Relaxed point defects in Cu2Al2TeS3 (C2)

Each is one defect in a periodic cell, named by the atoms that it adds and removes. Nearby atoms may have rearranged, and its site needn't be the most stable one. Unless it was free, the lattice is the bulk crystal's, which may come from another functional.

One interstitial H atom (Al12Cu12HS18Te6, charge +1), relaxed in r2SCAN:
49
Lattice="3.6222 -8.2144 4.9291 3.6222 8.2144 4.9291 -4.8307 0 9.8501" pbc="T T T"
S 1.206 1.391 3.391
S 1.244 -3.951 3.62
Cu -0.446 -0.049 4.24
H 1.715 2.138 4.45
Cu 1.626 -2.742 5.584
S -0.018 -1.224 6.194
Cu 1.779 3.131 6.258
Al 4.227 -5.139 6.73
Al 4.306 0.237 6.865
Al 4.256 5.699 6.881
S 2.417 -3.967 7.369
S 2.44 1.405 7.446
S 2.432 6.97 7.357
Al 0.587 -5.239 7.853
Al 0.556 0.205 7.886
Al 0.567 5.788 7.904
S -1.179 -3.969 8.543
S 4.867 -1.207 8.548
S -1.176 1.526 8.549
Cu 3.206 -2.709 9.123
Cu -2.818 -0.004 9.12
Cu 3.198 2.765 9.138
Te 1.247 -6.741 9.836
Te 1.209 4.208 9.824
Te 1.204 -1.306 9.852
Cu -0.775 -2.792 10.512
Cu 5.251 0.002 10.52
Cu -0.774 2.742 10.49
S 3.557 -3.852 11.147
S -2.435 -1.26 11.055
S 3.619 1.542 11.097
Al 1.845 -5.226 11.824
Al 1.872 0.254 11.787
Al 1.844 5.705 11.811
S 0.01 -3.987 12.307
S 0.024 1.498 12.256
S 0.007 6.95 12.299
Al -1.702 0.127 12.685
Al -1.828 -5.228 12.765
Al -1.843 5.727 12.773
S 2.436 -1.154 13.503
Cu 0.799 -2.705 14.054
Cu 0.802 2.711 14.054
Te -1.202 -6.781 14.725
Te -1.196 4.168 14.738
Te -1.211 -1.284 14.755
Cu 2.875 0.02 15.472
S 1.214 -3.929 16.01
S 1.206 1.536 16.022

One interstitial H atom (Al12Cu12HS18Te6, charge -1), loosely relaxed in r2SCAN:
49
Lattice="3.6222 -8.2144 4.9291 3.6222 8.2144 4.9291 -4.8307 0 9.8501" pbc="T T T"
S 1.227 -3.938 3.645
S 1.104 1.518 3.857
Cu -0.509 -0.064 4.31
Te 3.566 -6.801 4.87
Te 3.602 4.198 4.918
Cu 1.736 -2.737 5.625
Cu 1.603 2.772 5.717
S -0.004 -1.258 6.23
Al 4.216 0.213 6.838
Al 4.5 -5.46 6.876
Al 4.255 5.718 6.89
S 2.553 -4.087 7.317
S 2.411 1.472 7.431
S 2.407 6.956 7.39
Al 0.668 -5.214 7.845
Al 0.568 0.223 7.889
Al 0.579 5.708 7.897
S 4.816 -1.219 8.539
S -1.119 -3.948 8.559
S -1.199 1.499 8.561
Cu 3.164 -2.783 9.104
Cu -2.88 -0.045 9.115
Cu 3.213 2.743 9.186
Te 1.162 -6.743 9.865
Te 1.216 -1.284 9.87
Te 1.199 4.171 9.856
Cu 5.227 -0.043 10.518
Cu -0.789 -2.749 10.552
Cu -0.834 2.698 10.557
S 3.563 -3.927 11.147
S -2.462 -1.234 11.092
S 3.633 1.526 11.134
H -2.447 1.632 11.39
Al 1.825 -5.242 11.84
Al 1.881 0.249 11.841
Al 1.844 5.692 11.825
S -0.015 -3.997 12.331
S -0.007 6.932 12.276
S 0.122 1.521 12.354
Al -1.976 0.533 12.565
Al -1.866 -5.237 12.803
Al -1.867 5.727 12.787
S 2.452 -1.215 13.503
Cu 0.705 -2.651 14.079
Cu 0.826 2.79 14.121
Te -1.272 -1.138 14.62
Cu 2.8 0.004 15.469
S 1.172 -3.854 16.019
S 1.153 1.53 16.064

One interstitial H atom (Al12Cu12HS18Te6, atomic moments summing to 0.8 μB), loosely relaxed in r2SCAN:
49
Lattice="3.6222 -8.2144 4.9291 3.6222 8.2144 4.9291 -4.8307 0 9.8501" pbc="T T T"
S 1.276 1.511 3.542
S 1.333 -3.913 3.586
Cu -0.396 -0.033 4.147
Te 3.566 4.117 4.919
Cu 1.688 -2.74 5.582
Cu 1.511 2.6 5.733
S 0.013 -1.236 6.118
H 0.33 1.596 6.235
Al 4.283 -5.222 6.835
Al 4.401 0.246 6.843
Al 4.285 5.707 6.846
S 2.456 6.968 7.303
S 2.449 -3.985 7.358
S 2.669 1.524 7.471
Al 0.597 0.485 7.581
Al 0.61 5.761 7.833
Al 0.609 -5.23 7.854
S -1.165 -3.951 8.528
S 4.925 -1.215 8.521
S -1.195 1.566 8.57
Cu 3.175 -2.647 9.104
Cu -2.82 0.016 9.119
Cu 3.318 2.832 9.227
Te 1.199 -1.137 9.659
Te 1.256 -6.764 9.805
Te 1.24 4.215 9.798
Cu -0.688 -2.683 10.44
Cu 5.292 0.02 10.475
Cu -0.759 2.756 10.51
S 3.594 -3.839 11.06
S -2.412 -1.232 11.051
S 3.649 1.536 11.113
Al 1.858 0.24 11.715
Al 1.908 -5.238 11.78
Al 1.891 5.72 11.779
S 0.076 -3.946 12.223
S 0.036 1.49 12.262
S 0.035 6.935 12.296
Al -1.747 -5.198 12.721
Al -1.795 0.226 12.719
Al -1.807 5.681 12.765
S 2.468 -1.179 13.426
Cu 0.815 -2.713 14.026
Cu 0.786 2.755 14.048
Te -1.18 -6.725 14.707
Te -1.164 -1.252 14.734
Cu 2.91 -0.038 15.425
S 1.207 -3.933 15.994
S 1.295 1.546 15.982

One interstitial Zn atom (Al12Cu12S18Te6Zn, charge +2), loosely relaxed in r2SCAN:
49
Lattice="3.6222 -8.2144 4.9291 3.6222 8.2144 4.9291 -4.8307 0 9.8501" pbc="T T T"
S 1.23 1.563 3.626
S 1.235 -3.953 3.662
Cu -0.467 -0.046 4.364
Te 3.612 -1.293 4.94
Te 3.602 4.199 4.92
Cu 1.631 -2.764 5.643
Cu 1.617 2.741 5.624
S -0.011 -1.221 6.239
Al 4.4 -5.098 6.884
Al 4.239 0.256 6.881
Al 4.303 5.673 6.885
Zn 2.416 -6.969 7.391
S 2.414 -4.04 7.389
S 2.415 1.501 7.391
S 2.416 6.894 7.391
Al 0.431 -5.099 7.898
Al 0.593 0.257 7.903
Al 0.531 5.674 7.899
S 4.841 -1.224 8.542
S -1.277 -3.868 8.614
S -1.176 1.531 8.581
Cu 3.196 -2.768 9.141
Cu -2.784 -0.031 9.18
Cu 3.211 2.742 9.155
Te 1.122 -6.711 9.844
Te 1.22 -1.291 9.845
Te 1.228 4.2 9.865
Cu 5.298 -0.046 10.419
Cu -0.757 2.736 10.543
Cu -0.772 -2.722 10.588
S 3.597 -3.952 11.121
S -2.437 -1.211 11.134
S 3.602 1.563 11.157
Al 1.82 0.219 11.828
Al 1.799 5.757 11.82
Al 1.874 -5.217 11.862
S 0.001 -4.019 12.316
S 0.001 1.487 12.315
S 0 7.032 12.316
Al -1.871 -5.217 12.772
Al -1.817 0.219 12.806
Al -1.797 5.757 12.814
S 2.438 -1.212 13.498
Cu 0.771 -2.722 14.045
Cu 0.756 2.734 14.09
Te -1.122 -6.71 14.787
Cu 2.782 -0.03 15.452
S 1.278 -3.867 16.019
S 1.176 1.531 16.053

One interstitial Zn atom (Al12Cu12S18Te6Zn), relaxed in r2SCAN:
49
Lattice="3.6222 -8.2144 4.9291 3.6222 8.2144 4.9291 -4.8307 0 9.8501" pbc="T T T"
S 1.188 -4.054 3.703
S 1.192 1.549 3.674
Cu -0.447 0.023 4.226
Te 3.592 4.214 4.929
Te 3.616 -6.706 4.978
Cu 1.698 -2.706 5.524
Cu 1.586 2.773 5.587
S -0.02 -1.264 6.097
Al 4.246 0.254 6.812
Al 4.238 -5.185 6.996
Al 4.165 5.607 7.002
S 2.422 1.496 7.325
S 2.411 -3.897 7.36
S 2.377 6.925 7.429
Al 0.619 0.201 7.724
Al 0.588 -5.179 7.763
Al 0.534 5.677 7.874
S -1.129 1.527 8.117
S -1.103 -3.85 8.507
S 4.806 -1.126 8.561
Cu 3.089 -2.575 9.132
Cu 3.106 2.692 9.157
Cu -3.451 -0.644 9.428
Te 1.163 -6.711 9.718
Te 1.083 -1.146 9.879
Te 1.08 4.106 9.851
Zn -2.026 1.329 10.19
Cu -0.802 -2.814 10.555
Cu 5.275 -0.052 10.558
S 3.594 -3.847 11.015
S 3.653 1.53 11.063
S -2.501 -1.435 11.268
Cu -0.759 3.016 11.331
Al 1.825 -5.126 11.6
Al 1.825 5.711 11.739
Al 1.915 0.306 11.853
S -0.04 6.95 12.238
S 0.021 -3.977 12.343
Al -1.782 0.55 12.519
S 0.32 1.576 12.723
Al -1.826 -5.212 12.81
Al -1.901 5.784 12.839
S 2.451 -1.219 13.482
Cu 0.721 -2.631 14.09
Cu 0.97 2.993 14.395
Te -1.259 -1.138 14.62
Cu 2.85 0.022 15.415
S 1.082 -3.806 16.097
S 1.246 1.52 16.135

One interstitial Zn atom (Al12Cu12S18Te6Zn, charge +1, atomic moments summing to 0.6 μB), relaxed in r2SCAN:
49
Lattice="3.6222 -8.2144 4.9291 3.6222 8.2144 4.9291 -4.8307 0 9.8501" pbc="T T T"
S 1.212 -4.017 3.677
S 1.186 1.552 3.683
Cu -0.451 0.023 4.244
Te 3.598 4.226 4.919
Te 3.58 -6.703 4.955
Cu 1.653 -2.726 5.557
Cu 1.599 2.78 5.605
S -0.015 -1.231 6.136
Al 4.25 0.273 6.84
Al 4.221 -5.185 6.993
Al 4.188 5.641 6.976
S 2.432 1.517 7.338
S 2.398 -3.917 7.374
S 2.399 6.943 7.433
Al 0.579 -5.197 7.812
Al 0.637 0.22 7.764
Al 0.547 5.699 7.878
S -1.039 1.63 8.262
S -1.148 -3.893 8.532
S 4.825 -1.132 8.561
Cu 3.145 -2.621 9.127
Cu 3.149 2.71 9.158
Cu -3.451 -0.607 9.398
Te 1.177 -6.719 9.77
Te 1.134 -1.199 9.846
Te 1.16 4.163 9.866
Zn -2.182 1.375 10.206
Cu -0.765 -2.789 10.53
Cu 5.249 -0.069 10.577
S 3.61 -3.849 11.037
S 3.645 1.535 11.081
S -2.453 -1.362 11.232
Cu -0.728 3.042 11.209
Al 1.843 -5.126 11.646
Al 1.921 0.253 11.813
Al 1.851 5.731 11.781
S -0.042 6.954 12.228
S 0.02 -3.964 12.327
S 0.189 1.5 12.542
Al -1.837 0.404 12.697
Al -1.827 -5.194 12.755
Al -1.895 5.78 12.821
S 2.45 -1.206 13.49
Cu 0.741 -2.646 14.072
Cu 0.863 2.881 14.226
Te -1.252 -1.199 14.7
Cu 2.832 0.041 15.422
S 1.087 -3.836 16.065
S 1.213 1.546 16.07

One interstitial O atom (Al12Cu12OS18Te6, charge -2), loosely relaxed in r2SCAN:
49
Lattice="3.6222 -8.2144 4.9291 3.6222 8.2144 4.9291 -4.8307 0 9.8501" pbc="T T T"
S 1.207 -3.925 3.608
S 1.027 1.496 3.906
Cu -0.563 -0.083 4.3
Te 3.507 -6.76 4.833
Te 3.571 4.203 4.863
Cu 1.73 -2.751 5.62
Cu 1.576 2.768 5.706
S -0.015 -1.273 6.204
Al 4.628 -5.487 6.839
Al 4.212 0.23 6.821
Al 4.244 5.713 6.84
S 2.574 -4.092 7.29
S 2.417 1.489 7.422
S 2.395 6.949 7.363
Al 0.686 -5.186 7.82
Al 0.567 0.232 7.84
Al 0.578 5.697 7.879
S -1.108 -3.926 8.538
S 4.788 -1.181 8.541
S -1.173 1.51 8.487
Cu 3.136 -2.765 9.063
Cu -2.889 0.02 9.143
Cu 3.203 2.768 9.176
Te 1.122 -6.732 9.839
Te 1.21 -1.263 9.848
Te 1.176 4.171 9.858
Cu -0.796 -2.746 10.541
Cu 5.222 -0.021 10.511
Cu -0.806 2.766 10.591
S 3.55 -3.906 11.118
S -2.467 -1.263 11.088
S 3.643 1.555 11.117
O -2.413 1.727 11.361
Al 1.826 -5.241 11.803
Al 1.915 0.258 11.829
Al 1.827 5.706 11.817
S -0.014 -3.993 12.305
S 0.007 6.972 12.297
S 0.194 1.487 12.404
Al -1.992 0.557 12.584
Al -1.885 -5.226 12.765
Al -1.885 5.793 12.765
S 2.479 -1.209 13.482
Cu 0.691 -2.583 14.004
Cu 0.845 2.826 14.111
Te -1.297 -1.122 14.607
Cu 2.787 -0.002 15.473
S 1.125 -3.671 15.981
S 1.14 1.543 16.027

One interstitial O atom (Al12Cu12OS18Te6), loosely relaxed in r2SCAN:
49
Lattice="3.6222 -8.2144 4.9291 3.6222 8.2144 4.9291 -4.8307 0 9.8501" pbc="T T T"
S 1.237 -3.92 3.611
S 1.249 1.555 3.637
Cu -0.427 0.067 4.214
Te 3.606 4.2 4.93
Te 3.673 -6.598 5.023
Te 3.658 -1.291 4.983
Cu 1.575 -2.686 5.563
Cu 1.602 2.772 5.618
S -0.111 -1.206 6.17
Al 4.249 0.342 6.918
Al 4.258 5.734 6.86
Al 4.371 -4.952 7.012
S 2.152 -4.045 7.279
S 2.37 1.521 7.377
S 2.421 6.982 7.4
Al 0.566 0.222 7.802
Al 0.577 5.712 7.846
Al 0.39 -5.231 7.909
O 4.713 -3.43 7.855
S -1.213 1.434 8.498
S -1.306 -3.897 8.589
Cu 3.273 -2.544 8.733
S 4.885 -0.871 8.718
Cu -2.961 -0.005 9.144
Cu 3.229 2.758 9.129
Te 1.16 -6.746 9.839
Te 1.253 -1.349 9.762
Te 1.268 4.217 9.826
Cu -0.554 2.542 10.385
Cu -0.798 -2.722 10.53
Cu 5.331 0.19 10.666
S -2.096 4.113 10.856
S 3.558 -3.934 11.131
S -2.427 -1.18 11.126
S 3.528 1.551 11.13
Al 1.834 -5.231 11.813
Al 1.859 0.178 11.795
Al 1.708 5.777 11.851
S -0.003 -3.973 12.301
S 0.034 1.411 12.304
S -0.18 6.918 12.351
Al -2.118 5.553 12.746
Al -1.834 -5.22 12.808
Al -1.852 0.24 12.838
S 2.459 -1.206 13.488
Cu 0.832 -2.764 14.108
Cu 0.721 2.725 14.074
Cu 2.825 -0.006 15.497
S 1.189 1.569 16.049

One interstitial O atom (Al12Cu12OS18Te6, charge +2), loosely relaxed in r2SCAN:
49
Lattice="3.6222 -8.2144 4.9291 3.6222 8.2144 4.9291 -4.8307 0 9.8501" pbc="T T T"
S 1.236 -3.919 3.655
S 1.289 1.594 3.854
Cu -0.382 0.052 4.261
Cu 1.69 -2.696 5.594
Cu 1.673 2.829 5.75
S 0.02 -1.212 6.187
Al 4.233 0.239 6.86
Al 4.281 5.768 6.917
Al 4.419 -5.155 7.102
S 2.473 -4.009 7.325
S 2.426 1.477 7.438
S 2.444 7.026 7.419
Al 0.635 -5.234 7.871
Al 0.571 0.233 7.885
Al 0.583 5.766 7.878
S 4.844 -1.233 8.538
S -1.129 -3.95 8.565
S -1.197 1.537 8.586
Cu -2.714 -0.167 9.014
Cu 3.176 -2.761 9.148
Cu 3.222 2.746 9.182
Te 1.227 4.174 9.801
Te 1.232 -6.735 9.868
Te 1.214 -1.293 9.857
Cu 5.203 -0.094 10.542
Cu -0.816 2.795 10.522
Cu -0.791 -2.727 10.572
O -3.856 1.905 10.77
S 3.602 -3.908 11.15
S -2.443 -1.153 11.112
S 3.643 1.53 11.119
Al 1.845 -5.206 11.844
Al 1.833 0.273 11.806
Al 1.914 5.666 11.785
S 0.069 6.91 12.173
S -0.002 1.538 12.28
S 0.001 -3.966 12.36
Al -1.888 -5.177 12.701
Al -1.872 0.327 12.784
Al -1.757 5.754 12.825
S 2.443 -1.175 13.477
Cu 0.808 2.773 14.045
Cu 0.811 -2.692 14.113
Te -1.303 -7.119 14.356
Te -1.186 -1.25 14.72
Te -1.159 4.23 14.812
Cu 2.85 0.025 15.398
S 1.174 1.524 16.005
S 1.25 -3.831 16.1

One interstitial O atom (Al12Cu12OS18Te6, charge -1, atomic moments summing to 0.9 μB), loosely relaxed in r2SCAN:
49
Lattice="3.6222 -8.2144 4.9291 3.6222 8.2144 4.9291 -4.8307 0 9.8501" pbc="T T T"
S 1.254 -3.926 3.605
S 1.242 1.53 3.629
Cu -0.432 0.043 4.187
Te 3.685 -6.596 5.043
Cu 1.541 -2.657 5.536
Cu 1.628 2.76 5.606
S -0.129 -1.188 6.174
Al 4.255 0.345 6.885
Al 4.276 5.726 6.86
Al 4.376 -4.913 7.041
S 2.159 -4.008 7.246
S 2.376 1.515 7.373
S 2.426 6.97 7.363
Al 0.561 0.236 7.806
Al 0.426 -5.222 7.866
Al 0.589 5.713 7.857
O 4.721 -3.583 8.154
S -1.211 1.456 8.516
S -1.283 -3.908 8.562
S 4.896 -0.878 8.649
Cu 3.258 -2.598 8.885
Cu -2.962 -0.007 9.12
Cu 3.239 2.753 9.117
Te 1.17 -6.733 9.817
Te 1.243 -1.317 9.785
Te 1.28 4.225 9.821
Cu -0.624 2.622 10.409
Cu -0.795 -2.719 10.501
Cu 5.333 0.182 10.63
S -2.203 4.185 10.859
S 3.564 -3.945 11.147
S -2.426 -1.183 11.112
S 3.538 1.542 11.112
Al 1.832 -5.242 11.813
Al 1.853 0.203 11.799
Al 1.695 5.774 11.839
S -0.004 -3.977 12.265
S 0.018 1.435 12.276
S -0.193 6.889 12.363
Al -1.815 -5.234 12.824
Al -1.855 0.245 12.817
Al -2.191 5.51 12.792
S 2.471 -1.193 13.481
Cu 0.814 -2.724 14.025
Cu 0.759 2.708 14.056
Te -1.186 -1.277 14.805
Te -1.167 4.184 14.803
Cu 2.856 -0.016 15.514
S 1.21 1.568 16.042

One interstitial N atom (Al12Cu12NS18Te6, charge -3), loosely relaxed in r2SCAN:
49
Lattice="3.6222 -8.2144 4.9291 3.6222 8.2144 4.9291 -4.8307 0 9.8501" pbc="T T T"
S 1.224 1.662 3.557
Cu -0.344 0.155 4.225
Te 3.524 4.176 4.862
Te 3.744 -6.331 5.155
Cu 1.492 -2.748 5.388
Cu 1.722 2.483 5.654
S -0.145 -1.212 6.172
Al 4.219 -4.184 6.695
Al 4.247 5.673 6.798
S 1.959 -3.955 7.247
Al 4.163 -0.66 7.209
S 2.516 1.151 7.369
N 4.443 -2.526 7.456
S 2.489 6.948 7.496
Al 0.574 0.15 7.842
Al 0.622 5.685 7.84
Al 0.344 -5.247 7.859
S 4.826 4.156 8.403
S -1.165 1.475 8.479
Cu 3.205 2.579 9.028
S 5.418 -0.577 9.071
Cu -2.988 0.14 9.152
Cu 3.68 -2.364 9.338
Te 1.157 -6.753 9.802
Te 1.282 -1.411 9.808
Te 1.328 4.166 9.791
Cu -0.604 2.582 10.412
Cu -0.814 -2.749 10.493
S -2.036 4.238 10.942
S 3.67 -3.995 11.107
S -2.482 -1.189 11.055
Cu 5.459 0.468 11.072
S 3.451 1.506 11.148
Al 1.852 -5.242 11.757
Al 1.775 0.13 11.803
Al 1.717 5.721 11.828
S -0.033 -4.081 12.229
S -0.02 1.406 12.288
S -0.089 6.946 12.372
Al -1.876 -5.434 12.717
Al -1.97 0.296 12.769
S 2.469 -1.272 13.462
S 2.234 4.247 13.516
Cu 0.797 -2.845 14.031
Cu 0.664 2.606 14.171
Te -1.272 -1.351 14.595
Cu 2.818 -0.033 15.498
S 1.071 1.344 16.046
Al 1.451 -2.441 17.722

One interstitial N atom (Al12Cu12NS18Te6, charge -1), loosely relaxed in r2SCAN:
49
Lattice="3.6222 -8.2144 4.9291 3.6222 8.2144 4.9291 -4.8307 0 9.8501" pbc="T T T"
S 1.22 -3.981 3.573
S 1.241 1.526 3.586
Cu -0.365 0.006 4.276
Te 3.518 4.313 4.813
Te 3.5 -6.877 4.87
Cu 1.68 -2.792 5.527
Cu 1.654 2.712 5.583
S 0.082 -1.231 6.181
Al 4.241 -5.3 6.796
Al 4.449 0.109 6.906
Al 4.222 5.705 6.851
S 2.41 -4.038 7.325
S 2.512 1.436 7.289
S 2.428 6.944 7.475
N 5.552 -1.046 7.786
Al 0.561 -5.215 7.895
Al 0.684 0.221 7.858
Al 0.57 5.701 7.864
S -1.151 1.443 8.546
S -1.181 -3.914 8.561
S 4.281 -1.153 8.97
Cu -2.873 -0.018 9.11
Cu 3.183 2.697 9.083
Cu 3.01 -2.963 9.218
Te 1.25 -6.752 9.833
Te 1.222 4.161 9.824
Te 1.109 -1.3 9.904
Cu -0.772 2.668 10.484
Cu -0.864 -2.771 10.583
Cu 5.076 -0.034 10.738
S -2.489 -1.209 11.1
S 3.581 -4.028 11.178
S 3.52 1.599 11.169
Al 1.823 0.237 11.832
Al 1.94 5.706 11.756
Al 1.834 -5.294 11.856
S 0.148 6.965 12.183
S -0.016 -4.056 12.305
S -0.016 1.488 12.305
Al -1.761 5.798 12.569
Al -1.87 -5.298 12.737
Al -1.843 0.221 12.777
S 2.436 -1.231 13.484
Cu 0.78 -2.775 14.05
Cu 0.7 2.855 14.032
Te -1.192 -1.298 14.724
Cu 2.854 0.052 15.402
S 1.181 1.605 15.911
S 1.191 -4.037 15.96

One interstitial N atom (Al12Cu12NS18Te6, charge +3), relaxed in r2SCAN:
49
Lattice="3.6222 -8.2144 4.9291 3.6222 8.2144 4.9291 -4.8307 0 9.8501" pbc="T T T"
S 1.151 -3.905 3.696
S 1.252 1.628 3.659
Cu -0.428 0.155 4.21
Te 3.613 -6.673 4.925
Te 3.604 -1.314 4.924
Te 3.612 4.253 4.937
Cu 1.579 2.868 5.618
Cu 1.613 -2.732 5.67
S -0.011 -1.136 6.114
S 0.047 4.389 6.495
Al 4.258 -5.157 6.903
Al 4.298 0.216 6.865
Al 4.215 5.787 6.922
S 2.419 1.433 7.282
S 2.424 7.113 7.376
S 2.446 -3.91 7.467
Al 0.553 -5.113 7.863
Al 0.597 0.175 7.854
Al 0.667 5.944 8.205
S 4.849 -1.198 8.573
S -1.201 1.487 8.569
Cu 3.455 2.466 9.079
Cu -2.867 0.033 9.22
Cu 3.264 -2.764 9.36
Te 1.157 3.35 9.717
Te 1.203 -6.625 9.865
Te 1.212 -1.304 9.876
N 1.201 5.3 9.862
Cu -0.848 -2.737 10.398
Cu 5.237 0.069 10.489
Cu -1.037 2.497 10.656
S -2.454 -1.197 11.144
S 3.592 1.528 11.166
Al 1.725 5.888 11.542
Al 1.832 -5.139 11.877
Al 1.808 0.219 11.861
S -0.048 -3.917 12.258
S -0.033 7.103 12.322
S -0.028 1.452 12.422
Al -1.87 -5.15 12.808
Al -1.903 0.228 12.843
Al -1.815 5.78 12.792
S 2.331 4.371 13.259
S 2.394 -1.106 13.601
Cu 0.776 -2.72 14.049
Cu 0.784 2.83 14.092
Cu 2.823 0.176 15.509
S 1.237 -3.904 16.015
S 1.138 1.626 16.056

One interstitial N atom (Al12Cu12NS18Te6, charge -2, atomic moments summing to 0.8 μB), loosely relaxed in r2SCAN:
49
Lattice="3.6222 -8.2144 4.9291 3.6222 8.2144 4.9291 -4.8307 0 9.8501" pbc="T T T"
S 1.188 -3.987 3.627
S 1.074 1.498 3.88
Cu -0.52 -0.078 4.298
Te 3.352 -6.779 4.864
Te 3.576 4.183 4.879
Cu 1.751 -2.81 5.608
Cu 1.581 2.756 5.702
S 0.007 -1.328 6.17
Al 4.645 -5.537 6.792
Al 4.239 0.209 6.813
Al 4.216 5.653 6.883
S 2.589 -4.112 7.302
S 2.45 1.471 7.405
S 2.381 6.906 7.402
Al 0.692 -5.206 7.791
Al 0.609 0.196 7.77
Al 0.547 5.669 7.892
S -1.075 1.511 8.356
S -1.086 -3.941 8.528
S 4.779 -1.2 8.544
Cu 3.108 -2.756 9.057
Cu 3.153 2.743 9.189
Cu -2.817 0.35 9.599
Te 1.132 -6.753 9.799
Te 1.175 -1.261 9.85
Te 1.121 4.146 9.896
Cu -0.767 -2.833 10.557
Cu 5.127 -0.116 10.564
Cu -0.881 2.795 10.834
S 3.569 -3.893 11.089
S 3.595 1.524 11.117
N -2.395 1.615 11.115
S -2.452 -1.402 11.161
Al 1.866 -5.259 11.735
Al 1.882 0.238 11.847
Al 1.818 5.72 11.838
S 0.023 -4.045 12.339
S 0.07 7.042 12.441
Al -1.997 0.509 12.539
S 0.186 1.477 12.496
Al -1.875 -5.248 12.76
Al -1.832 5.84 12.814
S 2.469 -1.22 13.512
Cu 0.699 -2.621 14.036
Cu 0.872 2.848 14.165
Te -1.292 -1.158 14.615
Cu 2.841 -0.053 15.541
S 1.155 -3.658 16.045
S 1.179 1.514 16.028

One interstitial N atom (Al12Cu12NS18Te6, atomic moments summing to 0.8 μB), loosely relaxed in r2SCAN:
49
Lattice="3.6222 -8.2144 4.9291 3.6222 8.2144 4.9291 -4.8307 0 9.8501" pbc="T T T"
S 1.225 -3.973 3.577
S 1.247 1.515 3.58
Cu -0.374 -0.001 4.248
Te 3.502 4.311 4.789
Te 3.551 -6.828 4.859
Cu 1.67 -2.775 5.559
Cu 1.692 2.661 5.596
S 0.041 -1.235 6.17
S -0.018 4.114 6.301
Al 4.459 0.172 6.747
Al 4.251 -5.277 6.82
Al 4.231 5.689 6.832
S 2.55 1.389 7.322
S 2.445 -3.988 7.368
S 2.425 6.912 7.471
N 5.292 -1.106 7.787
Al 0.677 0.201 7.837
Al 0.575 -5.178 7.902
Al 0.569 5.665 7.891
S -1.189 -3.897 8.553
S -1.149 1.409 8.558
Cu -2.873 -0.048 9.094
Cu 3.204 2.698 9.09
S 4.34 -1.167 9.162
Cu 3.049 -2.952 9.334
Te 1.25 -6.758 9.812
Te 1.227 4.145 9.841
Te 1.139 -1.305 9.893
Cu -0.779 2.672 10.474
Cu -0.843 -2.778 10.563
Cu 5.209 0.095 10.82
S -2.48 -1.227 11.064
S 3.543 1.618 11.173
Al 1.841 0.252 11.835
Al 1.878 5.723 11.767
Al 1.823 -5.336 11.87
S 0.046 6.966 12.191
S -0.001 -4.055 12.291
S -0.008 1.485 12.283
Al -1.875 5.802 12.563
Al -1.867 -5.268 12.731
Al -1.845 0.223 12.727
S 2.444 -1.236 13.468
Cu 0.787 -2.77 14.026
Cu 0.692 2.872 13.994
Te -1.202 -1.31 14.668
Cu 2.857 0.045 15.375
S 1.185 -4.024 15.943
S 1.216 1.628 15.885

One interstitial N atom (Al12Cu12NS18Te6, charge +2, atomic moments summing to 0.7 μB), relaxed in r2SCAN:
49
Lattice="3.6222 -8.2144 4.9291 3.6222 8.2144 4.9291 -4.8307 0 9.8501" pbc="T T T"
S 1.158 -3.915 3.701
S 1.246 1.631 3.666
Cu -0.426 0.16 4.222
Te 3.614 -6.678 4.93
Te 3.608 -1.293 4.931
Te 3.609 4.26 4.935
Cu 1.596 2.858 5.649
Cu 1.624 -2.728 5.66
S -0.003 -1.133 6.117
S 0.044 4.386 6.488
Al 4.257 -5.163 6.91
Al 4.304 0.236 6.867
Al 4.204 5.774 6.924
S 2.423 1.452 7.309
S 2.426 7.098 7.394
S 2.452 -3.906 7.463
Al 0.583 0.199 7.847
Al 0.564 -5.116 7.873
Al 0.66 5.927 8.195
S -1.232 1.483 8.528
S 4.859 -1.195 8.561
Cu 3.461 2.457 9.121
Cu -2.869 0.017 9.216
Cu 3.262 -2.737 9.341
Te 1.176 3.353 9.786
Te 1.196 -6.617 9.864
Te 1.202 -1.281 9.861
N 1.205 5.31 9.858
Cu -0.861 -2.731 10.383
Cu 5.248 0.046 10.492
Cu -1.055 2.464 10.613
S -2.467 -1.195 11.157
S 3.616 1.5 11.201
Al 1.736 5.902 11.532
Al 1.828 -5.122 11.856
Al 1.81 0.211 11.872
S -0.058 -3.906 12.255
S -0.037 7.086 12.312
S -0.028 1.462 12.408
Al -1.866 -5.159 12.806
Al -1.909 0.242 12.846
Al -1.813 5.769 12.792
S 2.343 4.378 13.239
S 2.391 -1.126 13.603
Cu 0.762 -2.725 14.058
Cu 0.786 2.85 14.073
Cu 2.815 0.161 15.496
S 1.232 -3.917 16.015
S 1.145 1.632 16.051
